Relaxed crystal structures

La2Ta2O7Cl2 (C2/m), relaxed in r2SCAN:
{"group": "C2/m", "cell": {"a": 16.272, "b": 3.954, "c": 6.964, "beta": 118.58}, "sites": [["La", "4i", 0.1901, 0.5, 0.2158], ["Ta", "4i", 0.0338, 0, 0.2721], ["O", "2c", 0, 0, 0.5], ["O", "4i", 0.0792, 0, 0.0081], ["O", "4i", 0.1716, 0, 0.4174], ["O", "4i", 0.0426, 0.5, 0.2544], ["Cl", "4i", 0.3231, 0, 0.2147]]}

La2Sb2O7Cl2 (C2/m), relaxed in r2SCAN:
{"group": "C2/m", "cell": {"a": 16.269, "b": 3.97, "c": 6.869, "beta": 117.32}, "sites": [["La", "4i", 0.1928, 0.5, 0.2162], ["Sb", "4i", 0.0347, 0, 0.2681], ["O", "2c", 0, 0, 0.5], ["O", "4i", 0.0809, 0, 0.0068], ["O", "4i", 0.1714, 0, 0.4191], ["O", "4i", 0.0468, 0.5, 0.2526], ["Cl", "4i", 0.324, 0, 0.217]]}

La2Ta2O7Br2 (C2/m), relaxed in r2SCAN:
{"group": "C2/m", "cell": {"a": 22.062, "b": 3.914, "c": 15.295, "beta": 137.93}, "sites": [["La", "4i", 0.1334, 0.5, 0.4028], ["La", "4i", 0.2601, 0.5, 0.1277], ["Ta", "4i", 0.1384, 0, 0.2115], ["Ta", "4i", 0.929, 0, 0.0981], ["O", "4i", 0.1338, 0.5, 0.2267], ["O", "4i", 0.9124, 0.5, 0.0683], ["O", "4i", 0.0141, 0, 0.093], ["O", "4i", 0.0252, 0, 0.2775], ["O", "4i", 0.1748, 0, 0.1314], ["O", "4i", 0.2025, 0, 0.394], ["O", "4i", 0.8078, 0, 0.0228], ["Br", "4i", 0.1551, 0, 0.582], ["Br", "4i", 0.4147, 0, 0.3]]}

La2Ta2O7Cl2 (C2/m), relaxed in r2SCAN:
{"group": "C2/m", "cell": {"a": 23.073, "b": 3.899, "c": 14.619, "beta": 139.74}, "sites": [["La", "4i", 0.1383, 0.5, 0.4054], ["La", "4i", 0.2667, 0.5, 0.1408], ["Ta", "4i", 0.1133, 0, 0.1668], ["Ta", "4i", 0.9212, 0, 0.0993], ["O", "4i", 0.1072, 0.5, 0.1827], ["O", "4i", 0.9068, 0.5, 0.0738], ["O", "4i", -0.0159, 0, 0.057], ["O", "4i", 0.0316, 0, 0.2897], ["O", "4i", 0.1807, 0, 0.1381], ["O", "4i", 0.1904, 0, 0.3716], ["O", "4i", 0.8066, 0, 0.0265], ["Cl", "4i", 0.1766, 0, 0.5957], ["Cl", "4i", 0.4058, 0, 0.3052]]}

La2Ta2O7Br2 (C2/m), relaxed in r2SCAN:
{"group": "C2/m", "cell": {"a": 23.209, "b": 3.911, "c": 14.985, "beta": 140.26}, "sites": [["La", "4i", 0.1368, 0.5, 0.3979], ["La", "4i", 0.268, 0.5, 0.1383], ["Ta", "4i", 0.1145, 0, 0.1675], ["Ta", "4i", 0.9198, 0, 0.0923], ["O", "4i", 0.1084, 0.5, 0.1827], ["O", "4i", 0.9048, 0.5, 0.0676], ["O", "4i", -0.0165, 0, 0.0537], ["O", "4i", 0.0318, 0, 0.2797], ["O", "4i", 0.1814, 0, 0.1393], ["O", "4i", 0.1917, 0, 0.3698], ["O", "4i", 0.8041, 0, 0.0196], ["Br", "4i", 0.1636, 0, 0.5853], ["Br", "4i", 0.4213, 0, 0.3123]]}

La2Ta2O7Cl2 (P42/m), relaxed in r2SCAN:
{"group": "P4_2/m", "cell": {"a": 14.729, "c": 3.894}, "sites": [["La", "4j", 0.1045, 0.7514, 0.5], ["La", "4j", 0.2948, 0.3455, 0.5], ["Ta", "4j", 0.1126, 0.544, 0], ["Ta", "4j", 0.8954, 0.6764, 0], ["O", "4j", 0.1001, 0.5643, 0.5], ["O", "4j", 0.8751, 0.6652, 0.5], ["O", "4j", 0.9726, 0.5714, 0], ["O", "4j", 1.0008, 0.7427, 0], ["O", "4j", 0.1976, 0.4473, 0], ["O", "4j", 0.176, 0.6599, 0], ["O", "4j", 0.77, 0.7307, 0], ["Cl", "4j", 0.1278, 0.897, 0], ["Cl", "4j", 0.4426, 0.3532, 0]]}

La2Ta2O7Br2 (P42/m), relaxed in r2SCAN:
{"group": "P4_2/m", "cell": {"a": 14.901, "c": 3.91}, "sites": [["La", "4j", 0.106, 0.747, 0.5], ["La", "4j", 0.2896, 0.3423, 0.5], ["Ta", "4j", 0.1117, 0.5431, 0], ["Ta", "4j", 0.8979, 0.6757, 0], ["O", "4j", 0.1002, 0.563, 0.5], ["O", "4j", 0.8781, 0.6658, 0.5], ["O", "4j", 0.9734, 0.5707, 0], ["O", "4j", 1.0043, 0.738, 0], ["O", "4j", 0.1933, 0.4453, 0], ["O", "4j", 0.1757, 0.6577, 0], ["O", "4j", 0.7734, 0.7309, 0], ["Br", "4j", 0.1236, 0.9039, 0], ["Br", "4j", 0.4464, 0.3529, 0]]}

La2Nb2O7Br2 (P42/m), relaxed in r2SCAN:
{"group": "P4_2/m", "cell": {"a": 14.922, "c": 3.904}, "sites": [["La", "4j", 0.1109, 0.7453, 0.5], ["La", "4j", 0.2872, 0.3474, 0.5], ["Nb", "4j", 0.1136, 0.5439, 0], ["Nb", "4j", 0.9009, 0.6763, 0], ["O", "4j", 0.0996, 0.566, 0.5], ["O", "4j", 0.8783, 0.6631, 0.5], ["O", "4j", 0.972, 0.5702, 0], ["O", "4j", 0.0063, 0.7374, 0], ["O", "4j", 0.1958, 0.4495, 0], ["O", "4j", 0.1774, 0.6586, 0], ["O", "4j", 0.7737, 0.7276, 0], ["Br", "4j", 0.1263, 0.9031, 0], ["Br", "4j", 0.4445, 0.3542, 0]]}

La2Ta2O7I2 (P42/m), relaxed in r2SCAN:
{"group": "P4_2/m", "cell": {"a": 15.29, "c": 3.931}, "sites": [["La", "4j", 0.1126, 0.7365, 0.5], ["La", "4j", 0.2766, 0.3464, 0.5], ["Ta", "4j", 0.1091, 0.541, 0], ["Ta", "4j", 0.9035, 0.6746, 0], ["O", "4j", 0.0993, 0.5597, 0.5], ["O", "4j", 0.8842, 0.6635, 0.5], ["O", "4j", 0.9749, 0.5698, 0], ["O", "4j", 0.0089, 0.7315, 0], ["O", "4j", 0.1873, 0.444, 0], ["O", "4j", 0.1718, 0.6528, 0], ["O", "4j", 0.7789, 0.727, 0], ["I", "4j", 0.1239, 0.9062, 0], ["I", "4j", 0.4455, 0.3503, 0]]}

La2TiWO7Cl2 (P42/m), relaxed in r2SCAN:
{"group": "P4_2/m", "cell": {"a": 14.975, "c": 3.82}, "sites": [["La", "4j", 0.1435, 0.7505, 0.5], ["La", "4j", 0.2854, 0.3876, 0.5], ["Ti", "4j", 0.1698, 0.5681, 0], ["W", "4j", 0.9243, 0.6498, 0], ["O", "4j", 0.144, 0.5845, 0.5], ["O", "4j", 0.9183, 0.6557, 0.5], ["O", "4j", 0.9248, 0.5336, 0], ["O", "4j", 1.0378, 0.695, 0], ["O", "4j", 0.2493, 0.4818, 0], ["O", "4j", 0.2245, 0.6826, 0], ["O", "4j", 0.8073, 0.6948, 0], ["Cl", "4j", 0.1351, 0.8947, 0], ["Cl", "4j", 0.4262, 0.3798, 0]]}

La2Ta2O7Cl2 (P42/m), relaxed in PBEsol:
{"group": "P4_2/m", "cell": {"a": 14.636, "c": 3.87}, "sites": [["La", "4j", 0.1071, 0.7491, 0.5], ["La", "4j", 0.2948, 0.3471, 0.5], ["Ta", "4j", 0.1133, 0.544, 0], ["Ta", "4j", 0.8956, 0.678, 0], ["O", "4j", 0.0996, 0.5663, 0.5], ["O", "4j", 0.8744, 0.6634, 0.5], ["O", "4j", 0.9721, 0.5713, 0], ["O", "4j", 0.0036, 0.7426, 0], ["O", "4j", 0.199, 0.4471, 0], ["O", "4j", 0.1787, 0.66, 0], ["O", "4j", 0.7687, 0.73, 0], ["Cl", "4j", 0.1325, 0.8946, 0], ["Cl", "4j", 0.4419, 0.3541, 0]]}
